Relaxed structures from a DFT study of the bcc Mo(110) / about 7 Å of melt-quenched MoO3 / bcc Mo(110) junction

They can include metastable forms and reference structures, such as a clean host or a free molecule. Learned potentials proposed many of the starting structures, and made any amorphous part.

The stack (Mo131O33), relaxed in r2SCAN under constraints:
164
Lattice="8.9118 0 0 -4.4559 9.4524 0 0 0 39" pbc="T T F"
Mo 2.228 0 6.5
Mo 6.684 0 6.5
Mo 0 1.575 6.5
Mo 4.456 1.575 6.5
Mo 2.228 3.151 6.5
Mo 6.684 3.151 6.5
Mo 0 4.726 6.5
Mo 4.456 4.726 6.5
Mo -2.228 6.302 6.5
Mo 2.228 6.302 6.5
Mo 0 7.877 6.5
Mo 4.456 7.877 6.5
Mo 0 0 8.728
Mo 4.456 0 8.728
Mo 2.228 1.575 8.728
Mo 6.684 1.575 8.728
Mo 0 3.151 8.728
Mo 4.456 3.151 8.728
Mo -2.228 4.726 8.728
Mo 2.228 4.726 8.728
Mo 0 6.302 8.728
Mo 4.456 6.302 8.728
Mo -2.228 7.877 8.728
Mo 2.228 7.877 8.728
Mo -2.223 6.292 10.935
Mo 2.231 6.295 10.938
Mo -0.013 7.879 10.936
Mo 4.466 7.877 10.942
Mo 2.226 0.006 10.953
Mo 6.684 0.008 10.955
Mo -0.007 1.588 10.956
Mo 4.462 1.577 10.968
Mo 2.234 3.147 10.97
Mo 6.676 3.153 10.981
Mo 0.014 4.728 10.961
Mo 4.442 4.709 10.956
Mo 4.461 6.297 13.137
Mo 2.21 7.891 13.108
Mo 0.015 0.021 13.18
Mo 4.449 0.014 13.195
Mo 2.259 1.588 13.194
Mo 6.643 1.586 13.24
Mo 0.027 3.147 13.221
Mo 2.234 4.717 13.243
Mo 6.676 4.704 13.179
Mo 0.003 6.266 13.159
Mo -2.206 7.859 13.17
Mo 4.447 3.148 13.292
Mo 2.293 6.305 15.247
Mo 4.441 7.863 15.197
Mo 0.086 1.615 15.317
Mo -2.299 6.318 15.336
Mo 0.098 7.938 15.274
Mo 6.715 3.183 15.405
Mo 2.284 9.353 15.427
Mo 2.151 0.028 15.473
Mo 4.327 1.359 15.549
Mo 2.164 3.125 15.582
Mo -0.158 4.728 15.555
Mo 4.607 4.784 15.568
O 1.536 4.948 16.618
O -0.707 6.536 16.611
O -2.95 7.827 16.586
O 7.406 1.49 16.661
O 5.147 3.027 16.709
O 3.14 7.883 16.759
O 0.827 9.178 16.846
O 2.921 0.427 17.287
O -1.165 3.977 17.361
O 4.053 5.495 17.457
O 2.67 3.015 17.66
Mo 6.502 2.586 18.189
Mo -1.155 7.784 18.199
Mo 2.335 4.975 18.448
Mo 3.478 7.161 18.496
O 5.038 1.343 18.869
Mo 3.007 1.563 18.905
O 1.605 6.833 18.879
Mo 0.769 8.777 18.898
O 2.861 8.988 19.196
O 1.287 1.201 19.432
O 0.779 4.209 19.431
O -1.428 6.061 19.371
O 7.769 2.015 19.549
Mo -1.115 4.13 19.545
O 5.003 7.973 19.478
O 5.793 3.87 19.565
O -1.051 9.173 19.802
O 3.493 5.579 20.006
Mo 8.68 0.399 20.158
O 3.404 2.814 20.273
Mo -2.233 7.533 20.385
Mo 2.145 4.25 21.048
Mo 4.598 4.279 21.058
O 5.767 6.047 21.506
O -1.018 4.15 21.682
O 7.998 0.938 21.914
O 1.212 5.863 21.947
O -3.168 8.894 21.864
O 1.307 2.6 21.977
O 5.577 2.624 22.049
O -1.024 7.372 21.95
O 1.165 8.945 22.011
O 3.413 7.403 22.064
Mo 0.546 4.232 23.135
Mo -1.753 5.665 23.107
Mo 7.287 2.64 23.165
Mo 5.007 7.177 23.221
Mo 0.529 7.384 23.226
Mo 0.621 1.012 23.282
Mo 4.944 1.007 23.253
Mo 2.816 5.823 23.252
Mo -1.676 8.898 23.331
Mo 2.757 8.915 23.275
Mo 2.791 2.611 23.384
Mo 5.033 4.042 23.511
Mo -1.615 7.326 25.445
Mo 2.853 1.013 25.512
Mo 7.299 1.015 25.477
Mo 0.6 2.588 25.486
Mo -1.577 4.169 25.466
Mo 2.813 4.153 25.508
Mo 0.601 5.737 25.452
Mo 5.079 5.773 25.536
Mo 2.846 7.311 25.493
Mo -3.846 8.9 25.47
Mo 0.625 8.889 25.498
Mo 5.098 2.552 25.585
Mo 0.642 1.009 27.728
Mo 5.098 1.009 27.747
Mo 2.865 2.593 27.743
Mo 7.337 2.585 27.738
Mo 0.633 4.167 27.728
Mo 5.101 4.161 27.743
Mo -1.582 5.734 27.733
Mo 2.862 5.745 27.748
Mo 0.633 7.314 27.72
Mo 5.105 7.309 27.72
Mo -1.587 8.888 27.733
Mo 2.876 8.889 27.726
Mo 2.87 1.01 29.959
Mo 7.326 1.01 29.959
Mo 0.642 2.586 29.959
Mo 5.098 2.586 29.959
Mo -1.586 4.161 29.959
Mo 2.87 4.161 29.959
Mo 0.642 5.737 29.959
Mo 5.098 5.737 29.959
Mo -1.586 7.312 29.959
Mo 2.87 7.312 29.959
Mo -3.814 8.887 29.959
Mo 0.642 8.887 29.959
Mo 0.642 1.01 32.187
Mo 5.098 1.01 32.187
Mo 2.87 2.586 32.187
Mo 7.326 2.586 32.187
Mo 0.642 4.161 32.187
Mo 5.098 4.161 32.187
Mo -1.586 5.737 32.187
Mo 2.87 5.737 32.187
Mo 0.642 7.312 32.187
Mo 5.098 7.312 32.187
Mo -1.586 8.887 32.187
Mo 2.87 8.887 32.187

The stack (Mo131O33), relaxed in r2SCAN under constraints:
164
Lattice="8.9118 0 0 -4.4559 9.4524 0 0 0 39" pbc="T T F"
Mo 2.228 0 6.5
Mo 6.684 0 6.5
Mo 0 1.575 6.5
Mo 4.456 1.575 6.5
Mo 2.228 3.151 6.5
Mo 6.684 3.151 6.5
Mo 0 4.726 6.5
Mo 4.456 4.726 6.5
Mo -2.228 6.302 6.5
Mo 2.228 6.302 6.5
Mo 0 7.877 6.5
Mo 4.456 7.877 6.5
Mo 0 0 8.728
Mo 4.456 0 8.728
Mo 2.228 1.575 8.728
Mo 6.684 1.575 8.728
Mo 0 3.151 8.728
Mo 4.456 3.151 8.728
Mo -2.228 4.726 8.728
Mo 2.228 4.726 8.728
Mo 0 6.302 8.728
Mo 4.456 6.302 8.728
Mo -2.228 7.877 8.728
Mo 2.228 7.877 8.728
Mo 2.236 3.14 10.948
Mo 6.671 3.148 10.948
Mo 0.011 4.722 10.946
Mo 4.445 4.724 10.949
Mo -2.219 6.307 10.946
Mo 2.235 6.295 10.949
Mo 2.222 9.441 10.948
Mo 2.239 0 10.964
Mo 0.001 1.575 10.966
Mo 4.448 1.565 10.969
Mo -0.009 7.873 10.965
Mo 4.464 7.888 10.962
Mo -2.211 4.726 13.138
Mo 0.043 0.001 13.195
Mo 4.477 0.009 13.23
Mo 6.67 1.596 13.157
Mo 4.417 3.143 13.198
Mo 0.047 3.156 13.163
Mo 2.222 4.703 13.196
Mo 0.022 6.318 13.195
Mo 4.491 6.298 13.171
Mo -2.192 7.876 13.242
Mo 2.238 7.883 13.173
Mo 2.254 1.573 13.258
Mo 6.721 3.147 15.201
Mo -0.024 1.601 15.34
Mo 4.533 4.732 15.3
Mo 2.308 6.135 15.326
Mo 2.272 9.403 15.349
Mo 4.487 1.55 15.445
Mo 0.009 4.784 15.43
Mo -2.148 6.259 15.416
Mo 4.467 7.868 15.371
Mo 0.119 7.858 15.465
Mo -2.068 9.45 15.535
Mo 2.337 3.145 15.709
O -0.713 3.275 16.628
O 1.578 4.784 16.646
O 1.432 1.441 16.653
O -0.577 6.357 16.659
O -2.836 7.776 16.679
O 3.496 6.728 16.912
O 7.911 0.798 16.969
O 5.821 2.363 17.052
O 5.57 5.078 17.078
O 1.377 8.632 17.087
O 3.589 0.584 17.297
Mo 3.29 8.473 17.842
O 2.904 2.953 17.932
Mo 4.649 3.564 18.168
Mo 5.043 6.814 18.249
Mo 5.303 0.831 18.442
Mo 7.521 2.26 18.368
Mo 2.081 1.232 18.694
O -3.951 8.769 18.927
O 4.159 5.152 19.149
O 0.477 2.307 19.181
O 6.663 3.801 19.411
O 0.298 8.549 19.377
O 7.134 0.565 19.467
O -2.299 6.822 19.617
O 0.154 5.416 19.749
O 4.536 2.285 19.77
Mo -0.51 7.096 19.997
O 2.492 0.528 20.152
Mo -0.391 3.593 20.402
Mo 3.572 7.923 20.486
Mo 6.367 2.112 20.591
Mo 4.905 6.161 20.696
O 2.072 7.359 21.621
O -0.787 2.246 21.816
O -0.572 7.653 21.756
O 4.247 9.065 21.935
O 5.945 0.582 22.102
O 5.836 3.419 22.132
O 1.329 3.517 22.1
O 3.707 5.072 22.072
O -0.842 4.94 22.186
O 3.555 1.866 22.34
O -3.048 6.627 22.386
Mo 0.844 8.173 23.186
Mo 2.853 6.515 23.331
Mo 0.685 1.996 23.388
Mo 2.962 3.51 23.37
Mo 7.494 0.379 23.488
Mo 5.198 1.902 23.51
Mo -1.556 3.453 23.513
Mo 5.159 4.931 23.534
Mo 0.744 5.023 23.471
Mo -1.348 6.721 23.451
Mo -3.588 8.346 23.488
Mo 2.887 0.413 23.569
Mo 0.803 3.49 25.606
Mo 5.251 6.651 25.646
Mo 3.018 8.216 25.566
Mo 5.258 0.313 25.667
Mo 0.799 0.351 25.711
Mo 3.009 1.883 25.675
Mo 7.48 1.899 25.687
Mo 5.237 3.488 25.729
Mo 3.032 5.048 25.692
Mo -1.43 5.06 25.668
Mo 0.828 6.663 25.651
Mo -1.389 8.196 25.687
Mo 3.054 0.331 27.923
Mo 7.502 0.331 27.906
Mo 0.823 1.904 27.913
Mo 5.269 1.9 27.917
Mo -1.394 3.491 27.902
Mo 3.02 3.495 27.903
Mo 0.808 5.067 27.916
Mo 5.281 5.053 27.91
Mo -1.407 6.645 27.901
Mo 3.056 6.639 27.896
Mo -3.647 8.201 27.892
Mo 0.843 8.208 27.889
Mo 0.819 0.331 30.132
Mo 5.275 0.331 30.132
Mo 3.047 1.907 30.132
Mo 7.503 1.907 30.132
Mo 0.819 3.482 30.132
Mo 5.275 3.482 30.132
Mo -1.409 5.058 30.132
Mo 3.047 5.058 30.132
Mo 0.819 6.633 30.132
Mo 5.275 6.633 30.132
Mo -1.409 8.208 30.132
Mo 3.047 8.208 30.132
Mo 3.047 0.331 32.36
Mo 7.503 0.331 32.36
Mo 0.819 1.907 32.36
Mo 5.275 1.907 32.36
Mo -1.409 3.482 32.36
Mo 3.047 3.482 32.36
Mo 0.819 5.058 32.36
Mo 5.275 5.058 32.36
Mo -1.409 6.633 32.36
Mo 3.047 6.633 32.36
Mo -3.637 8.208 32.36
Mo 0.819 8.208 32.36

The stack (Mo131O33), relaxed in r2SCAN under constraints:
164
Lattice="8.9118 0 0 -4.4559 9.4524 0 0 0 39" pbc="T T F"
Mo 2.228 0 6.5
Mo 6.684 0 6.5
Mo 0 1.575 6.5
Mo 4.456 1.575 6.5
Mo 2.228 3.151 6.5
Mo 6.684 3.151 6.5
Mo 0 4.726 6.5
Mo 4.456 4.726 6.5
Mo -2.228 6.302 6.5
Mo 2.228 6.302 6.5
Mo 0 7.877 6.5
Mo 4.456 7.877 6.5
Mo 0 0 8.728
Mo 4.456 0 8.728
Mo 2.228 1.575 8.728
Mo 6.684 1.575 8.728
Mo 0 3.151 8.728
Mo 4.456 3.151 8.728
Mo -2.228 4.726 8.728
Mo 2.228 4.726 8.728
Mo 0 6.302 8.728
Mo 4.456 6.302 8.728
Mo -2.228 7.877 8.728
Mo 2.228 7.877 8.728
Mo 2.232 3.15 10.944
Mo 4.454 4.716 10.939
Mo 2.226 9.449 10.945
Mo 2.227 0.006 10.953
Mo 0.003 1.576 10.96
Mo 4.449 1.567 10.956
Mo 6.692 3.153 10.952
Mo -0.003 4.729 10.952
Mo -2.233 6.307 10.958
Mo 2.23 6.295 10.964
Mo -0.006 7.881 10.956
Mo 4.458 7.879 10.954
Mo 8.886 0.029 13.184
Mo 2.199 1.57 13.237
Mo 6.642 1.589 13.175
Mo 4.428 3.142 13.164
Mo 0.006 3.169 13.172
Mo 2.199 4.734 13.218
Mo 6.646 4.715 13.172
Mo -0.019 6.296 13.197
Mo 4.42 6.315 13.2
Mo -2.231 7.876 13.208
Mo 2.177 7.887 13.184
Mo -0.033 9.433 13.203
Mo 6.609 3.157 15.288
Mo 4.335 7.849 15.286
Mo 4.397 1.527 15.433
Mo -0.218 1.577 15.406
Mo 2.187 3.179 15.428
Mo 4.415 4.69 15.384
Mo -0.185 4.804 15.407
Mo -2.299 6.372 15.39
Mo 2.149 9.385 15.416
Mo 2.101 6.271 15.485
Mo -0.128 7.848 15.495
Mo 2.106 0.081 15.555
O 2.841 1.655 16.638
O 4.969 6.407 16.622
O 5.14 2.978 16.724
O 0.577 3.262 16.666
O 2.89 7.943 16.707
O 2.896 4.779 16.767
O -1.699 7.827 16.8
O 0.557 6.208 16.87
O 0.599 9.347 16.881
O 0.663 0.673 16.978
Mo 7.78 0.246 17.932
O 6.105 4.793 18.121
Mo 0.09 2.3 18.286
Mo 4.176 5.257 18.272
Mo -2.013 6.618 18.421
O 7.156 2.051 18.668
O 4.713 8.502 18.742
Mo 5.302 3.142 18.937
Mo -0.005 5.887 18.873
Mo 0.866 9.237 18.875
O 3.358 3.676 19.189
O -0.158 3.952 19.316
O 4.603 1.328 19.428
O 0.703 7.541 19.443
O 2.969 6.234 19.473
O -1.737 8.349 19.482
O 1.187 1.533 19.577
O 2.574 9.196 19.764
O 5.318 6.262 19.869
Mo -3.005 9.298 20.341
Mo 3.924 7.777 20.389
O 6.188 3.746 20.673
Mo 4.313 4.66 20.652
O -0.204 5.629 21.11
Mo -0.932 3.921 21.317
O -3.969 8.556 21.932
O 2.555 0.782 21.973
O 0.429 2.659 22.1
O 2.861 4.166 22.118
O 2.799 7.325 22.152
O 7.255 1.016 22.305
O 5.018 5.679 22.338
O -1.693 7.392 22.252
O 0.582 8.916 22.277
Mo -0.897 5.801 23.154
Mo 3.556 2.608 23.339
Mo -1.056 8.953 23.435
Mo 5.64 1.01 23.471
Mo 1.24 1.056 23.501
Mo 1.222 4.101 23.494
Mo 5.777 4.144 23.486
Mo 3.352 5.75 23.494
Mo -3.218 7.311 23.533
Mo 1.227 7.371 23.469
Mo 3.529 8.922 23.491
Mo -1.059 2.547 23.553
Mo 1.189 2.598 25.643
Mo 1.164 8.884 25.634
Mo 3.39 1.026 25.691
Mo 7.847 0.995 25.731
Mo 5.607 2.585 25.698
Mo 3.4 4.147 25.672
Mo -1.049 4.188 25.696
Mo 1.126 5.741 25.657
Mo 5.637 5.712 25.662
Mo -1.072 7.306 25.674
Mo 3.381 7.308 25.709
Mo -3.286 8.894 25.699
Mo 1.143 1.014 27.936
Mo 5.592 1.022 27.939
Mo -1.069 2.595 27.916
Mo 3.356 2.588 27.911
Mo 1.144 4.175 27.926
Mo 5.592 4.162 27.925
Mo -1.097 5.742 27.91
Mo 3.366 5.739 27.91
Mo -3.316 7.309 27.936
Mo 1.131 7.318 27.93
Mo -1.074 8.891 27.904
Mo 3.356 8.891 27.916
Mo 3.367 1.011 30.148
Mo 7.823 1.011 30.148
Mo 1.139 2.587 30.148
Mo 5.595 2.587 30.148
Mo -1.089 4.162 30.148
Mo 3.367 4.162 30.148
Mo 1.139 5.737 30.148
Mo 5.595 5.737 30.148
Mo -1.089 7.313 30.148
Mo 3.367 7.313 30.148
Mo -3.317 8.888 30.148
Mo 1.139 8.888 30.148
Mo 1.139 1.011 32.376
Mo 5.595 1.011 32.376
Mo -1.089 2.587 32.376
Mo 3.367 2.587 32.376
Mo 1.139 4.162 32.376
Mo 5.595 4.162 32.376
Mo -1.089 5.737 32.376
Mo 3.367 5.737 32.376
Mo -3.317 7.313 32.376
Mo 1.139 7.313 32.376
Mo -1.089 8.888 32.376
Mo 3.367 8.888 32.376

The stack (Mo131O33, net moment 2.6 μB), relaxed in r2SCAN under constraints:
164
Lattice="8.9118 0 0 -4.4559 9.4524 0 0 0 39" pbc="T T F"
Mo 2.228 0 6.5
Mo 6.684 0 6.5
Mo 0 1.575 6.5
Mo 4.456 1.575 6.5
Mo 2.228 3.151 6.5
Mo 6.684 3.151 6.5
Mo 0 4.726 6.5
Mo 4.456 4.726 6.5
Mo -2.228 6.302 6.5
Mo 2.228 6.302 6.5
Mo 0 7.877 6.5
Mo 4.456 7.877 6.5
Mo 0 0 8.728
Mo 4.456 0 8.728
Mo 2.228 1.575 8.728
Mo 6.684 1.575 8.728
Mo 0 3.151 8.728
Mo 4.456 3.151 8.728
Mo -2.228 4.726 8.728
Mo 2.228 4.726 8.728
Mo 0 6.302 8.728
Mo 4.456 6.302 8.728
Mo -2.228 7.877 8.728
Mo 2.228 7.877 8.728
Mo 0.008 4.72 10.945
Mo 4.444 4.722 10.947
Mo -2.219 6.306 10.945
Mo 2.232 6.296 10.949
Mo 2.223 9.444 10.948
Mo 2.236 0.002 10.962
Mo -0.001 1.576 10.972
Mo 4.446 1.564 10.969
Mo 2.234 3.141 10.952
Mo 6.668 3.148 10.952
Mo -0.008 7.871 10.963
Mo 4.463 7.887 10.96
Mo -2.211 4.717 13.145
Mo 0.04 0.007 13.196
Mo 4.478 0.012 13.224
Mo 6.661 1.6 13.168
Mo 4.414 3.139 13.202
Mo 0.036 3.159 13.172
Mo 2.216 4.702 13.195
Mo 0.023 6.316 13.197
Mo 4.488 6.298 13.161
Mo -2.193 7.873 13.229
Mo 2.234 7.883 13.168
Mo 2.258 1.573 13.268
Mo 6.7 3.144 15.243
Mo -0.038 1.613 15.339
Mo 4.519 4.722 15.28
Mo 2.316 6.136 15.332
Mo 4.463 7.858 15.343
Mo 2.26 9.41 15.344
Mo 0.001 4.773 15.433
Mo -2.163 6.265 15.401
Mo 0.115 7.847 15.444
Mo 4.5 1.556 15.497
Mo -2.049 9.439 15.514
Mo 2.319 3.145 15.731
O 1.425 1.39 16.637
O 1.568 4.806 16.647
O -0.593 6.354 16.643
O -0.726 3.279 16.657
O -2.835 7.798 16.651
O 3.516 6.763 16.917
O 7.865 0.821 16.959
O 5.553 5.132 17.071
O 1.403 8.552 17.053
O 5.768 2.401 17.21
O 3.583 0.547 17.345
Mo 3.317 8.498 17.845
O 2.756 2.938 17.951
Mo 4.468 3.687 18.083
Mo 5.079 6.85 18.243
Mo 7.53 2.242 18.395
Mo 5.339 0.672 18.454
Mo 2.062 1.142 18.693
O -3.869 8.841 18.876
O 4.1 5.232 19.12
O 0.491 2.236 19.21
O 0.353 8.448 19.383
O 7.187 0.531 19.511
O 6.758 3.796 19.461
O 4.617 2.279 19.567
O -2.274 6.813 19.631
O 0.195 5.302 19.756
Mo -0.456 6.996 20.02
O 2.581 0.513 20.153
Mo -0.354 3.532 20.434
Mo 3.595 7.942 20.487
Mo 6.356 2.1 20.573
Mo 4.931 6.175 20.679
O 2.092 7.347 21.595
O -0.573 7.661 21.774
O -0.797 2.222 21.872
O 4.274 9.072 21.93
O 5.933 0.568 22.103
O 5.834 3.41 22.117
O 1.333 3.498 22.104
O 3.722 5.081 22.064
O -0.831 4.93 22.173
O 3.566 1.873 22.324
O -3.044 6.629 22.385
Mo 0.856 8.163 23.185
Mo 2.848 6.513 23.324
Mo 0.7 1.989 23.412
Mo 2.969 3.514 23.367
Mo -1.343 6.72 23.448
Mo 7.496 0.383 23.472
Mo 5.199 1.904 23.505
Mo -1.568 3.463 23.519
Mo 5.168 4.935 23.528
Mo 0.749 5.019 23.469
Mo -3.584 8.341 23.495
Mo 2.888 0.416 23.559
Mo 0.803 3.49 25.607
Mo 5.253 6.651 25.647
Mo 3.023 8.214 25.568
Mo 5.261 0.31 25.66
Mo 0.8 0.35 25.712
Mo 3.014 1.881 25.671
Mo 7.479 1.898 25.684
Mo 5.235 3.487 25.728
Mo 3.036 5.046 25.692
Mo -1.429 5.058 25.672
Mo 0.831 6.661 25.65
Mo -1.385 8.197 25.683
Mo 3.057 0.331 27.921
Mo 7.502 0.331 27.906
Mo 0.824 1.903 27.911
Mo 5.27 1.9 27.915
Mo -1.393 3.491 27.901
Mo 3.02 3.496 27.903
Mo 0.81 5.068 27.918
Mo 5.282 5.052 27.91
Mo -1.406 6.646 27.9
Mo 3.057 6.639 27.895
Mo -3.645 8.201 27.893
Mo 0.844 8.208 27.887
Mo 0.819 0.331 30.132
Mo 5.275 0.331 30.132
Mo 3.047 1.907 30.132
Mo 7.503 1.907 30.132
Mo 0.819 3.482 30.132
Mo 5.275 3.482 30.132
Mo -1.409 5.058 30.132
Mo 3.047 5.058 30.132
Mo 0.819 6.633 30.132
Mo 5.275 6.633 30.132
Mo -1.409 8.208 30.132
Mo 3.047 8.208 30.132
Mo 3.047 0.331 32.36
Mo 7.503 0.331 32.36
Mo 0.819 1.907 32.36
Mo 5.275 1.907 32.36
Mo -1.409 3.482 32.36
Mo 3.047 3.482 32.36
Mo 0.819 5.058 32.36
Mo 5.275 5.058 32.36
Mo -1.409 6.633 32.36
Mo 3.047 6.633 32.36
Mo -3.637 8.208 32.36
Mo 0.819 8.208 32.36

The stack (Mo131O33, net moment 3.4 μB), relaxed in r2SCAN under constraints:
164
Lattice="8.9118 0 0 -4.4559 9.4524 0 0 0 39" pbc="T T F"
Mo 2.228 0 6.5
Mo 6.684 0 6.5
Mo 0 1.575 6.5
Mo 4.456 1.575 6.5
Mo 2.228 3.151 6.5
Mo 6.684 3.151 6.5
Mo 0 4.726 6.5
Mo 4.456 4.726 6.5
Mo -2.228 6.302 6.5
Mo 2.228 6.302 6.5
Mo 0 7.877 6.5
Mo 4.456 7.877 6.5
Mo 0 0 8.728
Mo 4.456 0 8.728
Mo 2.228 1.575 8.728
Mo 6.684 1.575 8.728
Mo 0 3.151 8.728
Mo 4.456 3.151 8.728
Mo -2.228 4.726 8.728
Mo 2.228 4.726 8.728
Mo 0 6.302 8.728
Mo 4.456 6.302 8.728
Mo -2.228 7.877 8.728
Mo 2.228 7.877 8.728
Mo -2.222 6.29 10.938
Mo 2.232 6.293 10.937
Mo -0.014 7.876 10.938
Mo 4.466 7.876 10.944
Mo 2.225 0.005 10.953
Mo 6.683 0.003 10.951
Mo -0.008 1.589 10.957
Mo 4.461 1.574 10.966
Mo 2.234 3.146 10.971
Mo 6.676 3.152 10.978
Mo 0.016 4.727 10.961
Mo 4.442 4.708 10.956
Mo 4.458 6.298 13.138
Mo 2.21 7.894 13.11
Mo 0.011 0.021 13.179
Mo 4.445 0.012 13.197
Mo 2.258 1.584 13.196
Mo 6.638 1.589 13.232
Mo 0.033 3.149 13.219
Mo 2.23 4.718 13.248
Mo 6.682 4.712 13.175
Mo 0.005 6.266 13.16
Mo -2.207 7.857 13.173
Mo 4.438 3.149 13.282
Mo 4.432 7.857 15.196
Mo 0.086 1.628 15.317
Mo -2.294 6.308 15.343
Mo 2.28 6.309 15.269
Mo 0.093 7.926 15.279
Mo 6.696 3.135 15.354
Mo 2.291 9.353 15.431
Mo 2.133 0.024 15.484
Mo 4.598 4.771 15.546
Mo 4.305 1.338 15.562
Mo 2.16 3.128 15.596
Mo -0.182 4.718 15.616
O 7.399 1.532 16.626
O 1.554 4.95 16.636
O -0.721 6.558 16.624
O -2.979 7.807 16.588
O 5.145 3.038 16.666
O 3.121 7.857 16.746
O 0.819 9.208 16.817
O 2.896 0.407 17.297
O 4.066 5.48 17.447
O -0.984 4.026 17.515
O 2.676 3.006 17.675
Mo 6.513 2.674 18.185
Mo -1.178 7.831 18.23
Mo 2.378 4.971 18.456
Mo 3.586 7.162 18.529
O 5.073 1.352 18.846
Mo 3.094 1.582 18.917
O 1.691 6.874 18.888
Mo 0.822 8.787 18.872
O 2.915 9.056 19.092
O -1.314 6.145 19.41
O 1.33 1.219 19.5
O 7.786 2.152 19.618
O 5.908 3.948 19.629
Mo -1.005 4.234 19.584
O 5.036 8.001 19.605
O 0.949 4.2 19.651
O -0.974 9.169 19.864
Mo -0.238 0.505 20.095
O 3.536 5.525 20.076
O 3.484 2.847 20.322
Mo -2.169 7.564 20.533
Mo 4.702 4.282 21.139
Mo 2.266 4.205 21.222
O 5.878 6.024 21.634
O -0.884 4.15 21.86
O 8.131 0.883 21.967
O 1.448 2.541 22.111
O 5.693 2.615 22.138
O 1.338 5.822 22.099
O -0.886 7.326 22.103
O -3.01 8.818 22.101
O 1.291 8.908 22.147
O 3.537 7.36 22.204
Mo -1.625 5.628 23.232
Mo 7.406 2.59 23.263
Mo 0.688 4.182 23.271
Mo 0.744 0.961 23.366
Mo 5.09 0.982 23.366
Mo 2.95 5.789 23.39
Mo 5.139 7.146 23.36
Mo 0.672 7.345 23.36
Mo 2.892 8.899 23.386
Mo 2.919 2.549 23.53
Mo -1.524 8.834 23.487
Mo 5.145 4.012 23.601
Mo 2.985 0.977 25.641
Mo 7.434 0.98 25.591
Mo 0.725 2.547 25.614
Mo -1.45 4.132 25.587
Mo 2.948 4.116 25.64
Mo 0.729 5.701 25.583
Mo -1.481 7.287 25.581
Mo 2.98 7.274 25.622
Mo -3.718 8.863 25.6
Mo 0.767 8.855 25.632
Mo 5.233 2.522 25.699
Mo 5.21 5.73 25.663
Mo 5.238 7.269 27.849
Mo 0.773 0.972 27.853
Mo 5.233 0.975 27.871
Mo 7.467 2.547 27.864
Mo 3 2.553 27.868
Mo 0.765 4.127 27.854
Mo 5.234 4.123 27.867
Mo -1.45 5.694 27.863
Mo 2.993 5.707 27.876
Mo 0.767 7.277 27.851
Mo -1.453 8.852 27.863
Mo 3.009 8.853 27.854
Mo 3.003 0.974 30.086
Mo 7.459 0.974 30.086
Mo 0.775 2.549 30.086
Mo 5.231 2.549 30.086
Mo -1.453 4.124 30.086
Mo 3.003 4.124 30.086
Mo 0.775 5.7 30.086
Mo 5.231 5.7 30.086
Mo -1.453 7.275 30.086
Mo 3.003 7.275 30.086
Mo -3.681 8.851 30.086
Mo 0.775 8.851 30.086
Mo 0.775 0.974 32.314
Mo 5.231 0.974 32.314
Mo 3.003 2.549 32.314
Mo 7.459 2.549 32.314
Mo 0.775 4.124 32.314
Mo 5.231 4.124 32.314
Mo -1.453 5.7 32.314
Mo 3.003 5.7 32.314
Mo 0.775 7.275 32.314
Mo 5.231 7.275 32.314
Mo -1.453 8.851 32.314
Mo 3.003 8.851 32.314
